Relaxed structures: Pna21 ZnCl2(010) on Fd-3m C(110)

2 cells of ZnCl2(010) on 9 of C(110), with [001] along [1-11]; the film is strained by +2.7% and +1.8% in the plane and −1.7% along its normal. The learned potential PET-MAD placed the film on the substrate, for up to three pairs of terminations. DFT then relaxed up to 6 Å on each side of the interface, with the rest of the substrate held and the rest of the film rigid, and the same atoms of each slab alone.

The strained slab of Pna21 ZnCl2(010) alone (40 Cl and 20 Zn atoms), relaxed in r2SCAN+rVV10:
60
Lattice="-5.0329 3.5588 0 -7.5494 -10.6764 0 0 0 30.24" pbc="T T F"
Cl -9.087 -3.42 6.646
Cl -5.315 1.918 6.631
Cl -8.995 -8.699 6.767
Cl -5.215 -3.355 6.765
Zn -11.04 -7.978 7.328
Zn -7.259 -2.638 7.333
Zn -7.674 -8.398 8.591
Cl -10.829 -6.118 8.575
Zn -3.896 -3.059 8.591
Cl -7.05 -0.777 8.579
Cl -7.105 -6.195 8.67
Cl -3.329 -0.855 8.672
Cl -8.954 -8.886 10.421
Zn -5.778 -5.748 10.45
Cl -5.182 -3.549 10.417
Cl -8.957 -3.512 10.476
Zn -2.002 -0.408 10.451
Cl -5.182 1.827 10.476
Cl -10.727 -6.132 12.355
Cl -6.974 -6.063 12.36
Zn -8.881 -4.808 12.352
Cl -6.952 -0.794 12.355
Cl -3.199 -0.725 12.36
Zn -5.106 0.53 12.352
Cl -8.858 -8.734 14.183
Zn -10.764 -7.479 14.193
Cl -8.837 -3.46 14.188
Cl -5.083 -3.395 14.183
Zn -6.989 -2.14 14.193
Cl -5.063 1.878 14.188
Zn -7.617 -8.359 16.052
Cl -10.83 -6.177 16.057
Cl -6.988 -6.171 16.056
Zn -3.842 -3.021 16.052
Cl -7.055 -0.838 16.057
Cl -3.213 -0.833 16.056
Cl -8.875 -8.839 17.89
Zn -5.734 -5.687 17.893
Cl -8.95 -3.508 17.89
Cl -5.1 -3.501 17.89
Zn -1.959 -0.349 17.893
Cl -5.175 1.83 17.89
Cl -10.719 -6.041 19.836
Cl -6.978 -6.046 19.773
Zn -8.85 -4.745 19.796
Cl -6.944 -0.703 19.836
Cl -3.203 -0.708 19.773
Zn -5.075 0.593 19.796
Cl -8.866 -3.35 21.582
Cl -5.091 1.989 21.582
Cl -8.918 -8.747 21.692
Zn -10.755 -7.413 21.666
Cl -5.143 -3.409 21.692
Zn -6.98 -2.075 21.666
Zn -7.237 -7.921 22.954
Zn -3.462 -2.583 22.954
Cl -10.921 -6.072 23.502
Cl -7.146 -0.734 23.502
Cl -7.106 -5.94 23.645
Cl -3.331 -0.602 23.645

The strained slab of Pna21 ZnCl2(010) alone (40 Cl and 20 Zn atoms), relaxed in r2SCAN+rVV10:
60
Lattice="-5.0329 3.5588 0 -7.5494 -10.6764 0 0 0 30.72" pbc="T T F"
Cl -5.704 -7.178 6.642
Cl -1.906 -1.834 6.665
Cl -6.76 -3.43 7.118
Cl -2.984 1.911 7.12
Zn -6.898 -5.645 7.447
Zn -3.118 -0.303 7.452
Cl -8.696 -5.956 8.786
Cl -4.924 -0.62 8.778
Cl -7.435 -9.554 8.879
Zn -9.232 -8.143 8.888
Cl -3.664 -4.218 8.877
Zn -5.459 -2.806 8.886
Cl -10.47 -8.51 10.779
Cl -5.44 -6.786 10.762
Cl -6.698 -3.17 10.775
Zn -8.602 -1.926 10.757
Cl -1.665 -1.446 10.763
Zn -4.826 3.412 10.757
Cl -7.326 -9.466 12.592
Cl -8.605 -5.843 12.586
Zn -10.51 -4.588 12.596
Cl -3.551 -4.128 12.592
Cl -4.83 -0.504 12.586
Zn -6.736 0.75 12.596
Cl -5.544 -6.845 14.461
Zn -7.364 -5.468 14.456
Cl -6.735 -3.28 14.46
Cl -1.769 -1.506 14.461
Zn -3.589 -0.13 14.456
Cl -2.96 2.058 14.46
Cl -7.438 -9.515 16.294
Zn -9.255 -8.134 16.297
Cl -8.621 -5.949 16.293
Cl -3.663 -4.176 16.294
Zn -5.481 -2.796 16.297
Cl -4.847 -0.61 16.293
Cl -10.495 -8.51 18.167
Cl -5.441 -6.8 18.162
Cl -6.721 -3.172 18.167
Zn -8.628 -1.917 18.159
Cl -1.666 -1.462 18.162
Zn -4.853 3.421 18.159
Cl -7.326 -9.455 19.996
Cl -8.583 -5.841 19.977
Zn -10.489 -4.596 19.994
Cl -3.551 -4.117 19.996
Cl -4.809 -0.503 19.977
Zn -6.714 0.742 19.994
Cl -5.547 -6.886 21.872
Zn -7.347 -5.481 21.866
Cl -1.772 -1.548 21.872
Zn -3.572 -0.143 21.866
Cl -6.816 -3.293 21.981
Cl -3.041 2.045 21.981
Zn -8.78 -8.318 23.3
Zn -5.005 -2.979 23.3
Cl -8.645 -6.103 23.635
Cl -4.871 -0.765 23.635
Cl -7.559 -9.844 24.078
Cl -3.784 -4.506 24.078
